Relaxed structures: GaTe

In GaTe, one Ga atom in 27 was replaced by Si, Zn or Ge. All runs used one cell of 54 atoms, in which the atoms and the lattice relaxed.

GaTe (Fm-3m), relaxed in vdW-DF3-opt2 (Quantum ESPRESSO):
{"group": "Fm-3m", "cell": {"a": 5.875}, "sites": [["Ga", "4a", 0, 0, 0], ["Te", "4b", 0, 0, 0.5]]}

Si substituting for Ga in GaTe (Fm-3m), 1 in 27, relaxed in r2SCAN (our DFT code):
{"group": "Fm-3m", "cell": {"a": 17.595}, "sites": [["Ga", "24e", 0, 0, 0.3336], ["Ga", "32f", 0.1666, 0.1666, 0.3334], ["Ga", "48h", 0, 0.1666, 0.1666], ["Si", "4a", 0, 0, 0], ["Te", "4b", 0, 0, 0.5], ["Te", "24e", 0, 0, 0.1638], ["Te", "32f", 0.1667, 0.1667, 0.1667], ["Te", "48i", 0, 0.1671, 0.3329]]}

Si substituting for Ga in GaTe (Fm-3m), 1 in 27, relaxed in PBEsol (our DFT code):
{"group": "Fm-3m", "cell": {"a": 17.412}, "sites": [["Ga", "24e", 0, 0, 0.3334], ["Ga", "32f", 0.1667, 0.1667, 0.3333], ["Ga", "48h", 0, 0.1666, 0.1666], ["Si", "4a", 0, 0, 0], ["Te", "4b", 0, 0, 0.5], ["Te", "24e", 0, 0, 0.1636], ["Te", "32f", 0.1669, 0.1669, 0.1669], ["Te", "48i", 0, 0.1671, 0.3329]]}

Si substituting for Ga in GaTe (Fm-3m), 1 in 27, relaxed in vdW-DF3-opt2 (Quantum ESPRESSO):
{"group": "Fm-3m", "cell": {"a": 17.618}, "sites": [["Ga", "24e", 0, 0, 0.3336], ["Ga", "32f", 0.1667, 0.1667, 0.3333], ["Ga", "48h", 0, 0.1666, 0.1666], ["Si", "4a", 0, 0, 0], ["Te", "4b", 0, 0, 0.5], ["Te", "24e", 0, 0, 0.1634], ["Te", "32f", 0.1668, 0.1668, 0.1668], ["Te", "48i", 0, 0.1671, 0.3329]]}

Si substituting for Ga in GaTe (Fm-3m), 1 in 27, relaxed in HSE06 (our DFT code):
{"group": "Fm-3m", "cell": {"a": 17.566}, "sites": [["Ga", "24e", 0, 0, 0.3338], ["Ga", "32f", 0.1666, 0.1666, 0.3334], ["Ga", "48h", 0, 0.1665, 0.1665], ["Si", "4a", 0, 0, 0], ["Te", "4b", 0, 0, 0.5], ["Te", "24e", 0, 0, 0.1633], ["Te", "32f", 0.1665, 0.1665, 0.1665], ["Te", "48i", 0, 0.1676, 0.3324]]}

Zn substituting for Ga in GaTe (Fm-3m), 1 in 27, relaxed in r2SCAN (our DFT code):
{"group": "Fm-3m", "cell": {"a": 17.585}, "sites": [["Ga", "24e", 0, 0, 0.333], ["Ga", "32f", 0.1668, 0.1668, 0.3332], ["Ga", "48h", 0, 0.1666, 0.1666], ["Te", "4b", 0, 0, 0.5], ["Te", "24e", 0, 0, 0.1648], ["Te", "32f", 0.1662, 0.1662, 0.1662], ["Te", "48i", 0, 0.1668, 0.3332], ["Zn", "4a", 0, 0, 0]]}

Zn substituting for Ga in GaTe (Fm-3m), 1 in 27, relaxed in PBEsol (our DFT code):
{"group": "Fm-3m", "cell": {"a": 17.401}, "sites": [["Ga", "24e", 0, 0, 0.3327], ["Ga", "32f", 0.1669, 0.1669, 0.3331], ["Ga", "48h", 0, 0.1666, 0.1666], ["Te", "4b", 0, 0, 0.5], ["Te", "24e", 0, 0, 0.1643], ["Te", "32f", 0.1664, 0.1664, 0.1664], ["Te", "48i", 0, 0.1669, 0.3331], ["Zn", "4a", 0, 0, 0]]}

Zn substituting for Ga in GaTe (Fm-3m), 1 in 27, relaxed in vdW-DF3-opt2 (Quantum ESPRESSO):
{"group": "Fm-3m", "cell": {"a": 17.605}, "sites": [["Ga", "24e", 0, 0, 0.3327], ["Ga", "32f", 0.1669, 0.1669, 0.3331], ["Ga", "48h", 0, 0.1667, 0.1667], ["Te", "4b", 0, 0, 0.5], ["Te", "24e", 0, 0, 0.1641], ["Te", "32f", 0.1662, 0.1662, 0.1662], ["Te", "48i", 0, 0.1669, 0.3331], ["Zn", "4a", 0, 0, 0]]}

Zn substituting for Ga in GaTe (Fm-3m), 1 in 27, relaxed in HSE06 (our DFT code):
{"group": "Fm-3m", "cell": {"a": 17.559}, "sites": [["Ga", "24e", 0, 0, 0.3331], ["Ga", "32f", 0.1668, 0.1668, 0.3332], ["Ga", "48h", 0, 0.1667, 0.1667], ["Te", "4b", 0, 0, 0.5], ["Te", "24e", 0, 0, 0.1646], ["Te", "32f", 0.1662, 0.1662, 0.1662], ["Te", "48i", 0, 0.167, 0.333], ["Zn", "4a", 0, 0, 0]]}

Ge substituting for Ga in GaTe (Fm-3m), 1 in 27, relaxed in r2SCAN (our DFT code):
{"group": "Fm-3m", "cell": {"a": 17.614}, "sites": [["Ga", "24e", 0, 0, 0.3341], ["Ga", "32f", 0.1666, 0.1666, 0.3334], ["Ga", "48h", 0, 0.1667, 0.1667], ["Ge", "4a", 0, 0, 0], ["Te", "4b", 0, 0, 0.5], ["Te", "24e", 0, 0, 0.1674], ["Te", "32f", 0.1668, 0.1668, 0.1668], ["Te", "48i", 0, 0.1669, 0.3331]]}

Ge substituting for Ga in GaTe (Fm-3m), 1 in 27, relaxed in PBEsol (our DFT code):
{"group": "Fm-3m", "cell": {"a": 17.433}, "sites": [["Ga", "24e", 0, 0, 0.3341], ["Ga", "32f", 0.1667, 0.1667, 0.3333], ["Ga", "48h", 0, 0.1666, 0.1666], ["Ge", "4a", 0, 0, 0], ["Te", "4b", 0, 0, 0.5], ["Te", "24e", 0, 0, 0.1675], ["Te", "32f", 0.1667, 0.1667, 0.1667], ["Te", "48i", 0, 0.1668, 0.3332]]}

Ge substituting for Ga in GaTe (Fm-3m), 1 in 27, relaxed in vdW-DF3-opt2 (Quantum ESPRESSO):
{"group": "Fm-3m", "cell": {"a": 17.636}, "sites": [["Ga", "24e", 0, 0, 0.3342], ["Ga", "32f", 0.1667, 0.1667, 0.3333], ["Ga", "48h", 0, 0.1667, 0.1667], ["Ge", "4a", 0, 0, 0], ["Te", "4b", 0, 0, 0.5], ["Te", "24e", 0, 0, 0.1673], ["Te", "32f", 0.1667, 0.1667, 0.1667], ["Te", "48i", 0, 0.1669, 0.3331]]}

Ge substituting for Ga in GaTe (Fm-3m), 1 in 27, relaxed in HSE06 (our DFT code):
{"group": "Fm-3m", "cell": {"a": 17.586}, "sites": [["Ga", "24e", 0, 0, 0.3343], ["Ga", "32f", 0.1666, 0.1666, 0.3334], ["Ga", "48h", 0, 0.1667, 0.1667], ["Ge", "4a", 0, 0, 0], ["Te", "4b", 0, 0, 0.5], ["Te", "24e", 0, 0, 0.1673], ["Te", "32f", 0.1666, 0.1666, 0.1666], ["Te", "48i", 0, 0.167, 0.333]]}
